Relaxed structures from a DFT study of these cases:
- an O vacancy with added F near the interface of amorphous Al2O3 on β-Ga2O3(-201)
- an O vacancy near the interface of amorphous Al2O3 on β-Ga2O3(-201)

They can include metastable forms and reference structures, such as a clean host or a free molecule. Learned potentials proposed many of the starting structures, and made any amorphous part.

A periodic cell (Al48FGa60O162, charge +1), relaxed in r2SCAN:
271
Lattice="10.5862 0 0 0.3246 10.5813 0 0 0 25.3893" pbc="T T T"
Al 0.47 9.922 0.012
Ga 5.983 8.66 0.118
Ga 3.696 6.639 0.193
Ga 9.895 2.237 0.331
Ga 7.839 0.12 0.405
Ga 1.701 4.221 0.424
O 3.389 4.838 0.819
O 5.463 6.92 0.788
O 0.997 2.662 1.087
O 6.225 3.988 1.147
O 0.404 5.498 1.065
O 7.609 9.061 1.053
O 4.78 9.925 1.114
O 9.604 0.447 1.177
O 3.894 1.89 1.233
O 8.396 6.113 1.151
O 6.663 1.393 1.28
O 2.636 7.664 1.28
O 10.503 8.467 1.297
O 1.865 10.411 1.304
O 8.837 3.353 1.414
Ga 6.478 5.852 2
Ga 4.354 3.732 2.063
Ga 3.23 9.251 2.149
Ga 2.095 1.583 2.212
Ga 1.056 7.154 2.214
Ga 8.712 7.99 2.16
Ga 5.09 0.76 2.406
Ga 7.288 2.861 2.463
Ga 9.406 4.914 2.454
Ga 10.868 10.088 2.608
O 4.965 5.27 3.115
O 2.787 3.181 3.17
O 9.908 6.686 3.24
O 7.148 7.327 3.166
O 3.334 0.362 3.293
O 5.519 2.495 3.329
O 7.684 4.605 3.333
O 2.083 6.005 3.415
O 4.307 8.164 3.428
O 1.518 8.803 3.378
O 0.655 1.05 3.484
O 9.297 9.399 3.458
O 8.344 1.735 3.606
O 10.535 3.911 3.573
O 6.462 10.241 3.55
Ga 3.803 6.457 3.911
Ga 6.011 8.505 3.999
Ga 7.832 0.061 4.117
Ga 10.033 2.24 4.13
Ga 1.677 4.333 4.058
Ga 3.167 0.506 5.135
Ga 9.753 6.861 5.098
Ga 5.377 2.647 5.17
Ga 7.573 4.72 5.168
Ga 1.413 8.914 5.206
O 4.866 0.956 5.732
O 7.086 3.041 5.73
O 9.255 5.198 5.721
O 0.843 7.261 5.721
O 3.09 9.4 5.73
O 3.671 6.56 5.829
O 4.218 3.816 5.931
O 1.491 4.473 5.929
O 6.386 5.897 5.888
O 5.907 8.706 5.926
O 10.855 10.176 5.916
O 7.743 0.175 5.989
O 2.072 1.704 5.976
O 9.882 2.389 5.986
O 8.618 8.033 5.965
Ga 6.357 10.564 6.801
Ga 1.865 6.193 6.949
Ga 7.046 7.369 6.87
Ga 4.06 8.215 6.852
Ga 9.391 9.559 6.92
Ga 0.507 1.147 6.982
Ga 8.159 2.058 7.02
Ga 2.686 3.245 6.983
Ga 10.299 4.144 6.976
Ga 4.846 5.327 6.952
O 5.283 7.087 7.932
O 2.515 7.708 7.933
O 9.344 0.772 7.981
O 6.617 1.462 7.965
O 0.937 2.896 8
O 8.757 3.587 8.019
O 3.104 4.996 7.977
O 0.33 5.649 8.002
F 7.835 9.157 8.119
O 4.28 9.737 8.116
O 1.486 0.05 8.214
O 3.772 2.163 8.192
O 5.911 4.286 8.197
O 8.068 6.425 8.189
O 10.339 8.498 8.187
O 5.703 9.734 8.349
Ga 5.454 2.61 8.818
Ga 7.58 4.76 8.811
Ga 9.766 6.858 8.784
Ga 1.433 8.917 8.794
Ga 3.071 0.638 8.868
Ga 5.155 7.297 9.815
Ga 9.191 0.939 9.853
Ga 0.773 3.08 9.867
Ga 2.977 5.168 9.857
Ga 7.269 9.439 10
O 0.307 1.38 10.4
O 2.493 3.477 10.388
O 4.674 5.619 10.395
O 6.857 7.711 10.379
O 9.013 9.843 10.406
O 8.03 2.148 10.624
O 10.204 4.281 10.62
O 1.824 6.37 10.645
O 9.656 7.021 10.643
O 4.015 8.474 10.644
O 1.26 9.113 10.637
O 5.844 0.085 10.74
O 3.091 0.689 10.689
O 5.289 2.807 10.665
O 7.466 4.922 10.666
Ga 1.329 0.324 11.673
Ga 6.48 1.607 11.724
Ga 3.515 2.459 11.71
Ga 8.665 3.69 11.66
Ga 5.684 4.574 11.694
Ga 0.253 5.805 11.684
Ga 7.881 6.661 11.703
Ga 2.453 7.899 11.671
Ga 10.075 8.765 11.656
Ga 4.615 10.028 11.698
O 8.505 8.217 12.635
O 10.688 10.312 12.628
O 1.957 1.859 12.661
O 6.918 3.332 12.743
O 4.115 4.018 12.656
O 6.312 6.105 12.682
O 2.863 9.645 12.687
O 4.698 1.231 12.76
O 9.708 2.612 12.829
O 1.294 4.716 12.841
O 9.107 5.448 12.763
O 0.672 7.563 12.778
O 5.686 8.938 12.847
O 7.524 0.484 12.865
O 3.455 6.881 12.952
Ga 9.22 0.937 13.371
Ga 0.802 3.055 13.417
Ga 7.367 9.387 13.44
Ga 2.952 5.194 13.474
Ga 5.155 7.298 13.475
Al 2.781 9.759 14.463
Al 4.654 1.238 14.561
Al 6.874 3.412 14.553
Al 9.125 5.523 14.595
Al 0.552 7.665 14.605
O 6.288 1.788 15.009
O 4.442 10.171 14.951
O 1.284 0.282 15.148
O 8.538 3.9 15.067
O 10.764 5.994 15.107
O 9.085 1.013 15.201
O 0.728 2.959 15.239
O 5.652 4.564 15.21
O 2.154 8.258 15.165
O 2.867 5.076 15.276
O 7.999 6.707 15.306
O 5.322 7.397 15.317
O 7.259 9.515 15.271
O 3.509 2.34 15.372
O 9.975 8.782 15.395
Al 6.426 6.101 15.935
Al 1.841 1.748 16.03
Al 7.297 0.704 16.131
Al 4.053 3.926 16.108
Al 9.627 2.76 16.223
Al 5.552 9.073 16.175
Al 10.493 10.379 16.183
Al 8.453 8.313 16.431
Al 1.342 5.169 16.451
Al 2.332 8.323 16.977
O 5.631 0.15 17.062
O 0.106 1.402 17.134
O 7.963 2.287 17.06
O 10.456 4.201 17.194
O 8.714 10.224 17.244
O 1.49 6.795 17.343
O 6.738 8.088 17.337
O 3.941 9.063 17.265
O 2.634 4.183 17.436
O 6.935 5.255 17.39
O 1.032 9.479 17.451
O 2.599 1.053 17.556
O 5.087 3.529 17.667
O 9.303 7.202 17.7
Al 4.083 0.154 17.925
Al 6.965 3.413 18.098
Al 1.072 0.443 18.293
Al 8.214 5.941 18.362
Al 3.8 4.114 18.728
Al 0.318 7.418 18.689
Al 7.785 0.531 18.833
Al 10.205 4.099 18.927
O 8.453 4.254 19
Al 6.62 8.263 19.114
O 6.619 1.909 19.165
O 10.695 5.744 19.556
O 2.102 7.904 19.619
O 4.364 0.438 19.673
O 4.169 5.556 19.666
O 7.478 6.8 19.718
O 4.92 8.331 19.718
O 7.537 9.624 19.713
O 9.138 0.679 19.899
O 0.457 2.864 19.859
O 10.298 8.58 19.922
O 1.165 0.167 19.959
O 3.485 2.931 20.002
Al 3.603 7.169 20.119
Al 5.21 2.056 20.278
Al 1.936 3.055 20.816
Al 1.231 9.097 20.845
Al 4.411 9.704 20.797
Al 10.526 1.264 20.903
Al 9.055 9.591 20.864
O 5.813 3.709 20.968
Al 5.029 5.289 21.337
Al 0.329 5.811 21.302
Al 7.988 6.479 21.387
O 1.665 4.646 21.667
O 9.245 5.226 21.839
O 4.086 6.851 21.807
O 2.913 9.414 21.769
O 8.647 8.015 21.919
O 10.601 10.226 21.926
O 5.4 1.463 21.978
O 1.574 1.81 21.953
O 0.911 7.312 21.997
O 6.411 6.225 22.075
O 5.535 9.306 22.096
O 9.498 2.194 22.24
O 8.144 10.529 22.326
Al 6.16 0.055 22.747
Al 5.612 3.125 22.755
O 4.297 4.399 22.772
Al 5.488 7.625 22.822
Al 8.899 3.724 22.888
Al 9.264 0.629 23.207
Al 2.652 4.742 23.161
O 7.202 3.69 23.484
Al 3.113 9.389 23.553
Al 1.747 1.699 23.671
Al 0.986 7.354 23.727
Al 8.631 8.276 23.662
O 6.926 7.945 23.994
O 3.064 0.51 24.103
O 2.07 3.386 24.146
O 2.194 6.108 24.219
O 9.873 7.027 24.235
O 4.275 8.133 24.197
O 1.536 8.932 24.262
O 0.245 1.01 24.36
O 5.282 2.403 24.407
O 9.76 4.122 24.409
O 9.414 9.71 24.407
O 6.21 10.48 24.509
O 8.263 1.655 24.683
Al 4.5 0.959 25.133
Al 6.836 2.869 25.125
Al 9.59 5.641 25.28

A periodic cell (Al48FGa60O162, net moment 1 μB), relaxed in r2SCAN:
271
Lattice="10.5862 0 0 0.3246 10.5813 0 0 0 25.3893" pbc="T T T"
Al 0.441 9.93 0.016
Ga 5.949 8.681 0.126
Ga 3.667 6.645 0.232
Ga 9.853 2.244 0.338
Ga 7.793 0.152 0.413
Ga 1.688 4.217 0.471
O 3.373 4.848 0.818
O 5.435 6.936 0.766
O 7.611 9.059 0.987
O 9.571 0.46 1.145
O 0.965 2.647 1.057
O 0.395 5.5 1.05
O 8.39 6.14 1.122
O 4.756 9.961 1.08
O 6.635 1.452 1.239
O 3.871 1.916 1.242
O 6.173 4.028 1.17
O 8.755 3.391 1.341
O 2.589 7.701 1.254
O 10.482 8.485 1.269
O 1.825 10.425 1.28
Ga 6.44 5.877 2.017
Ga 4.335 3.758 2.123
Ga 3.2 9.276 2.146
Ga 2.063 1.595 2.216
Ga 1.03 7.193 2.239
Ga 8.685 8.013 2.16
Ga 9.37 4.95 2.444
Ga 5.046 0.815 2.457
Ga 7.24 2.902 2.509
Ga 10.837 10.11 2.611
O 2.73 3.216 3.138
O 4.924 5.319 3.128
O 7.11 7.36 3.122
O 9.893 6.714 3.23
O 3.275 0.365 3.256
O 7.661 4.672 3.305
O 5.497 2.52 3.366
O 2.067 6.027 3.401
O 4.277 8.181 3.382
O 1.48 8.826 3.383
O 9.259 9.43 3.414
O 6.48 10.225 3.429
O 0.62 1.074 3.462
O 8.353 1.729 3.516
O 10.511 3.921 3.516
Ga 3.77 6.5 3.963
Ga 5.974 8.531 3.992
Ga 7.8 0.084 4.118
Ga 10.003 2.265 4.132
Ga 1.638 4.364 4.064
Ga 3.133 0.508 5.118
Ga 9.764 6.882 5.114
Ga 7.563 4.823 5.16
Ga 1.374 8.936 5.235
Ga 5.445 2.574 5.326
O 4.866 0.847 5.537
O 7.189 3.1 5.566
O 9.277 5.208 5.696
O 0.863 7.255 5.713
O 3.058 9.41 5.727
O 2.043 1.714 5.949
O 1.498 4.486 5.922
O 6.402 5.977 5.928
O 3.659 6.593 5.859
O 8.611 8.052 5.904
O 5.842 8.697 5.862
O 10.791 10.157 5.934
O 7.697 0.245 5.952
O 9.882 2.411 5.964
O 4.256 3.803 5.974
Ga 8.107 2.04 6.937
Ga 4.851 5.388 6.939
Ga 7.058 7.493 6.95
Ga 4.092 8.356 6.944
Ga 6.231 10.469 6.887
Ga 0.495 1.126 6.979
Ga 2.666 3.249 6.969
Ga 10.275 4.141 6.986
Ga 1.894 6.23 6.965
Ga 9.232 9.588 6.961
O 6.254 1.733 7.441
O 9.386 0.797 7.931
O 2.518 7.783 7.949
O 7.437 9.172 7.919
O 0.909 2.915 7.989
O 8.703 3.552 8.003
O 3.1 5.024 7.987
O 0.336 5.662 7.993
O 5.265 7.131 7.968
O 4.726 9.912 7.964
O 1.552 0.05 8.2
O 3.659 2.201 8.239
O 5.882 4.374 8.233
O 8.093 6.408 8.197
O 10.27 8.52 8.199
Ga 5.365 2.68 8.735
Ga 3.235 0.498 8.773
Ga 7.58 4.761 8.816
Ga 9.77 6.855 8.796
Ga 1.373 8.963 8.777
F 7.313 0.686 9.167
Ga 9.128 0.896 9.828
Ga 5.203 7.255 9.843
Ga 7.371 9.44 9.818
Ga 0.788 3.019 9.855
Ga 3 5.136 9.859
O 0.282 1.337 10.393
O 2.492 3.46 10.421
O 4.688 5.586 10.444
O 6.889 7.716 10.403
O 9.102 9.749 10.453
O 3.114 0.627 10.635
O 5.335 2.735 10.612
O 10.238 4.23 10.648
O 4.011 8.414 10.628
O 1.282 9.081 10.641
O 7.486 4.902 10.684
O 1.842 6.324 10.66
O 9.678 6.966 10.666
O 8.152 2.133 10.839
O 6.155 10.466 10.795
Ga 1.341 0.283 11.609
Ga 6.506 1.497 11.625
Ga 2.468 7.854 11.65
Ga 3.547 2.39 11.654
Ga 8.7 3.69 11.726
Ga 5.726 4.523 11.706
Ga 0.278 5.751 11.67
Ga 7.892 6.65 11.687
Ga 10.097 8.729 11.681
Ga 4.61 9.944 11.675
O 4.726 1.204 12.738
O 1.994 1.798 12.65
O 4.142 3.95 12.651
O 6.338 6.07 12.712
O 8.541 8.151 12.701
O 2.89 9.608 12.684
O 10.733 10.281 12.669
O 6.916 3.332 12.775
O 9.127 5.408 12.793
O 0.701 7.527 12.781
O 7.511 0.456 12.903
O 9.736 2.623 12.942
O 1.306 4.688 12.876
O 5.648 8.898 12.928
O 3.461 6.842 12.967
Ga 9.228 0.918 13.317
Ga 0.861 3.003 13.413
Ga 2.985 5.139 13.445
Ga 7.36 9.34 13.391
Ga 5.162 7.239 13.489
Al 2.824 9.742 14.443
Al 4.689 1.233 14.514
Al 6.888 3.391 14.548
Al 9.151 5.485 14.607
Al 0.589 7.632 14.582
O 6.31 1.77 15.042
O 4.472 10.187 15
O 8.541 3.873 15.14
O 0.202 5.973 15.132
O 1.326 0.246 15.177
O 9.108 0.982 15.19
O 5.671 4.534 15.246
O 2.19 8.239 15.155
O 0.781 2.933 15.257
O 2.898 5.048 15.265
O 8.03 6.67 15.342
O 5.336 7.362 15.345
O 7.283 9.486 15.261
O 3.553 2.32 15.374
O 10.021 8.745 15.397
Al 6.445 6.075 15.947
Al 1.9 1.728 16.011
Al 7.367 0.654 16.054
Al 4.08 3.908 16.103
Al 10.539 10.348 16.147
Al 9.668 2.721 16.224
Al 5.597 9.045 16.165
Al 1.377 5.146 16.432
Al 8.489 8.279 16.407
Al 2.377 8.296 16.946
O 0.123 1.362 17.139
O 7.991 2.192 17.136
O 5.734 0.109 17.151
O 10.498 4.173 17.205
O 8.764 10.167 17.223
O 6.769 8.058 17.342
O 3.978 9.048 17.272
O 2.677 4.169 17.433
O 6.937 5.24 17.42
O 1.543 6.775 17.355
O 1.068 9.432 17.466
O 2.642 1.037 17.557
O 5.12 3.483 17.709
O 9.333 7.192 17.707
Al 4.131 0.137 17.918
Al 6.996 3.405 18.11
Al 1.119 0.417 18.255
Al 8.223 5.951 18.368
Al 7.703 0.511 18.69
Al 3.823 4.112 18.734
Al 0.347 7.444 18.667
Al 10.23 4.126 18.929
O 8.477 4.258 19.002
Al 6.622 8.265 19.105
O 6.652 1.909 19.234
O 10.705 5.776 19.565
O 2.075 7.926 19.647
O 4.363 0.453 19.674
O 4.161 5.569 19.663
O 7.49 6.815 19.726
O 4.917 8.344 19.712
O 7.551 9.637 19.689
O 9.115 0.755 19.844
O 1.065 0.202 19.938
O 0.462 2.902 19.894
O 10.26 8.634 19.908
O 3.479 2.949 20.023
Al 3.591 7.184 20.111
Al 5.2 2.079 20.305
Al 1.942 3.105 20.846
Al 4.412 9.716 20.798
Al 1.201 9.101 20.88
Al 8.992 9.559 20.915
Al 10.565 1.324 20.956
O 5.806 3.728 20.98
Al 5.011 5.305 21.344
Al 0.314 5.837 21.314
Al 7.966 6.489 21.401
O 1.657 4.687 21.691
O 9.227 5.246 21.832
O 4.067 6.876 21.797
O 2.894 9.465 21.756
O 8.62 8.03 21.946
O 10.558 10.262 21.893
O 5.368 1.487 21.993
O 1.56 1.838 21.966
O 0.869 7.366 21.989
O 6.385 6.246 22.071
O 5.543 9.323 22.079
O 9.457 2.212 22.193
O 7.793 0.007 22.26
Al 6.141 0.083 22.75
Al 5.597 3.146 22.791
O 4.277 4.417 22.77
Al 5.463 7.649 22.832
Al 8.869 3.744 22.891
Al 9.225 0.648 23.221
Al 2.643 4.77 23.197
O 7.185 3.718 23.503
Al 3.098 9.428 23.561
Al 1.736 1.725 23.703
Al 0.973 7.383 23.735
Al 8.608 8.253 23.716
O 6.895 7.949 23.989
O 3.058 0.544 24.104
O 2.057 3.411 24.158
O 2.192 6.157 24.202
O 9.865 7.019 24.223
O 4.257 8.178 24.176
O 1.51 8.972 24.232
O 0.216 1.029 24.326
O 5.273 2.422 24.422
O 9.765 4.133 24.374
O 9.396 9.716 24.361
O 6.209 10.5 24.497
O 8.246 1.653 24.637
Al 4.499 0.97 25.171
Al 6.821 2.889 25.184
Al 9.586 5.632 25.281

A periodic cell (Al48FGa60O162, net moment 1 μB), relaxed in r2SCAN:
271
Lattice="10.5862 0 0 0.3246 10.5813 0 0 0 25.3893" pbc="T T T"
Al 0.471 9.917 0.012
Ga 5.983 8.661 0.116
Ga 3.698 6.635 0.194
Ga 9.895 2.231 0.331
Ga 7.84 0.121 0.401
Ga 1.704 4.216 0.43
O 3.394 4.835 0.801
O 5.465 6.92 0.771
O 0.41 5.495 1.05
O 7.614 9.059 1.036
O 0.998 2.652 1.073
O 6.224 3.99 1.137
O 8.399 6.112 1.137
O 4.781 9.929 1.096
O 9.603 0.447 1.167
O 3.895 1.888 1.224
O 6.665 1.401 1.257
O 2.633 7.668 1.262
O 10.506 8.47 1.283
O 1.864 10.41 1.293
O 8.83 3.357 1.39
Ga 6.479 5.853 1.995
Ga 4.356 3.733 2.059
Ga 3.23 9.25 2.146
Ga 2.096 1.581 2.211
Ga 1.058 7.156 2.211
Ga 8.713 7.99 2.156
Ga 5.087 0.763 2.404
Ga 9.405 4.916 2.449
Ga 7.288 2.864 2.46
Ga 10.869 10.089 2.607
O 4.965 5.272 3.102
O 7.147 7.329 3.148
O 2.783 3.185 3.151
O 9.911 6.687 3.227
O 3.333 0.36 3.284
O 5.521 2.494 3.318
O 7.685 4.605 3.323
O 2.088 6.004 3.402
O 4.309 8.162 3.412
O 1.521 8.802 3.37
O 9.296 9.401 3.444
O 0.655 1.052 3.474
O 6.465 10.239 3.532
O 8.348 1.734 3.589
O 10.538 3.908 3.557
Ga 3.807 6.456 3.916
Ga 6.011 8.503 4.001
Ga 7.832 0.062 4.118
Ga 10.034 2.24 4.133
Ga 1.679 4.334 4.058
Ga 3.168 0.506 5.131
Ga 9.754 6.861 5.093
Ga 5.378 2.648 5.166
Ga 7.574 4.72 5.165
Ga 1.416 8.913 5.203
O 4.868 0.955 5.726
O 7.09 3.039 5.726
O 9.258 5.196 5.716
O 0.846 7.258 5.717
O 3.093 9.4 5.728
O 3.669 6.561 5.83
O 4.216 3.817 5.926
O 1.489 4.473 5.928
O 6.384 5.899 5.881
O 5.905 8.71 5.927
O 10.858 10.178 5.91
O 7.745 0.179 5.987
O 2.071 1.705 5.972
O 9.882 2.389 5.985
O 8.619 8.036 5.96
Ga 6.357 10.562 6.801
Ga 4.847 5.327 6.949
Ga 7.048 7.369 6.866
Ga 4.061 8.216 6.856
Ga 9.394 9.558 6.915
Ga 0.509 1.145 6.98
Ga 8.159 2.057 7.02
Ga 2.686 3.244 6.978
Ga 10.299 4.144 6.978
Ga 1.866 6.193 6.951
O 5.283 7.085 7.936
O 2.517 7.707 7.941
O 9.348 0.77 7.983
O 6.62 1.458 7.972
O 0.938 2.893 8.002
O 8.759 3.584 8.026
O 3.104 4.993 7.979
O 0.332 5.647 8.01
F 7.84 9.161 8.125
O 4.279 9.729 8.136
O 1.485 0.053 8.222
O 3.772 2.166 8.197
O 5.909 4.289 8.202
O 8.066 6.428 8.195
O 10.338 8.501 8.192
O 5.706 9.736 8.358
Ga 5.455 2.61 8.819
Ga 7.58 4.76 8.813
Ga 9.765 6.858 8.787
Ga 1.433 8.917 8.797
Ga 3.074 0.639 8.871
Ga 9.187 0.936 9.85
Ga 5.153 7.294 9.814
Ga 0.771 3.078 9.865
Ga 2.974 5.167 9.855
Ga 7.262 9.44 9.988
O 0.3 1.382 10.416
O 2.487 3.478 10.403
O 4.668 5.62 10.412
O 6.852 7.713 10.397
O 9.005 9.845 10.423
O 8.03 2.144 10.639
O 10.205 4.277 10.634
O 1.257 9.114 10.646
O 3.089 0.689 10.698
O 5.286 2.807 10.674
O 7.463 4.922 10.676
O 1.824 6.366 10.66
O 9.653 7.021 10.653
O 4.016 8.469 10.66
O 5.843 0.08 10.757
Ga 1.327 0.321 11.674
Ga 6.478 1.606 11.726
Ga 3.513 2.458 11.713
Ga 8.663 3.688 11.662
Ga 5.682 4.572 11.698
Ga 0.251 5.803 11.687
Ga 7.879 6.661 11.707
Ga 2.452 7.896 11.674
Ga 10.072 8.764 11.659
Ga 4.613 10.025 11.7
O 10.689 10.307 12.644
O 1.958 1.853 12.676
O 4.117 4.012 12.673
O 6.313 6.1 12.7
O 8.507 8.211 12.654
O 2.862 9.645 12.696
O 4.696 1.231 12.771
O 9.701 2.617 12.847
O 6.915 3.33 12.753
O 9.106 5.447 12.774
O 0.67 7.562 12.787
O 7.516 0.489 12.884
O 1.288 4.719 12.858
O 5.677 8.941 12.867
O 3.449 6.883 12.969
Ga 9.217 0.936 13.371
Ga 0.801 3.052 13.417
Ga 7.364 9.386 13.438
Ga 2.951 5.192 13.475
Ga 5.153 7.295 13.478
Al 2.779 9.759 14.466
Al 4.652 1.24 14.563
Al 6.871 3.412 14.555
Al 9.123 5.521 14.599
Al 0.551 7.665 14.604
O 6.284 1.791 15.025
O 4.437 10.176 14.966
O 8.531 3.901 15.083
O 10.76 5.995 15.119
O 1.281 0.278 15.16
O 9.084 1.014 15.206
O 0.726 2.958 15.244
O 5.649 4.562 15.22
O 2.151 8.258 15.172
O 2.865 5.076 15.281
O 7.999 6.705 15.317
O 5.319 7.395 15.325
O 7.258 9.514 15.275
O 3.507 2.339 15.381
O 9.975 8.78 15.401
Al 6.423 6.1 15.938
Al 1.839 1.747 16.032
Al 7.299 0.699 16.129
Al 4.051 3.926 16.11
Al 9.626 2.756 16.225
Al 5.552 9.072 16.176
Al 10.493 10.377 16.183
Al 8.452 8.312 16.431
Al 1.34 5.168 16.451
Al 2.331 8.322 16.979
O 5.634 0.145 17.071
O 0.104 1.401 17.14
O 7.966 2.279 17.075
O 10.455 4.2 17.198
O 8.716 10.22 17.245
O 1.492 6.793 17.347
O 6.74 8.087 17.341
O 3.939 9.06 17.271
O 2.632 4.182 17.441
O 6.929 5.256 17.398
O 1.03 9.475 17.457
O 2.598 1.052 17.56
O 5.085 3.526 17.671
O 9.303 7.201 17.703
Al 4.082 0.152 17.924
Al 6.964 3.413 18.102
Al 1.07 0.44 18.295
Al 8.212 5.944 18.364
Al 3.799 4.114 18.729
Al 0.318 7.42 18.689
Al 7.788 0.539 18.826
Al 10.206 4.102 18.929
O 8.453 4.257 19.002
Al 6.623 8.269 19.115
O 6.618 1.911 19.17
O 10.697 5.746 19.557
O 2.103 7.905 19.618
O 4.362 0.44 19.672
O 4.169 5.558 19.662
O 7.478 6.805 19.72
O 4.921 8.335 19.713
O 7.54 9.631 19.71
O 9.145 0.683 19.889
O 0.46 2.867 19.859
O 10.298 8.582 19.92
O 1.169 0.167 19.96
O 3.483 2.933 20.004
Al 3.605 7.172 20.115
Al 5.208 2.059 20.278
Al 1.935 3.058 20.819
Al 1.231 9.096 20.848
Al 4.412 9.706 20.796
Al 10.528 1.265 20.903
Al 9.055 9.597 20.863
O 5.812 3.712 20.963
Al 5.03 5.291 21.335
Al 0.329 5.814 21.303
Al 7.989 6.484 21.388
O 1.665 4.649 21.666
O 9.244 5.228 21.832
O 4.09 6.854 21.8
O 2.916 9.415 21.766
O 8.648 8.02 21.917
O 10.601 10.228 21.92
O 5.399 1.464 21.972
O 1.574 1.811 21.952
O 0.911 7.318 21.992
O 6.411 6.226 22.072
O 5.546 9.306 22.083
O 9.499 2.196 22.23
O 8.146 10.54 22.311
Al 6.164 0.058 22.74
Al 5.613 3.125 22.756
O 4.296 4.399 22.765
Al 5.49 7.63 22.82
Al 8.898 3.723 22.883
Al 9.263 0.633 23.207
Al 2.653 4.742 23.164
O 7.202 3.688 23.478
Al 3.114 9.392 23.553
Al 1.748 1.699 23.673
Al 0.989 7.355 23.725
Al 8.634 8.271 23.665
O 6.927 7.945 23.986
O 3.067 0.513 24.095
O 2.072 3.385 24.142
O 2.199 6.115 24.203
O 9.876 7.023 24.225
O 4.279 8.141 24.183
O 0.245 1.008 24.35
O 1.535 8.936 24.251
O 5.284 2.401 24.4
O 9.765 4.125 24.392
O 9.417 9.709 24.394
O 6.214 10.48 24.496
O 8.268 1.65 24.665
Al 4.504 0.954 25.133
Al 6.837 2.863 25.129
Al 9.595 5.636 25.274
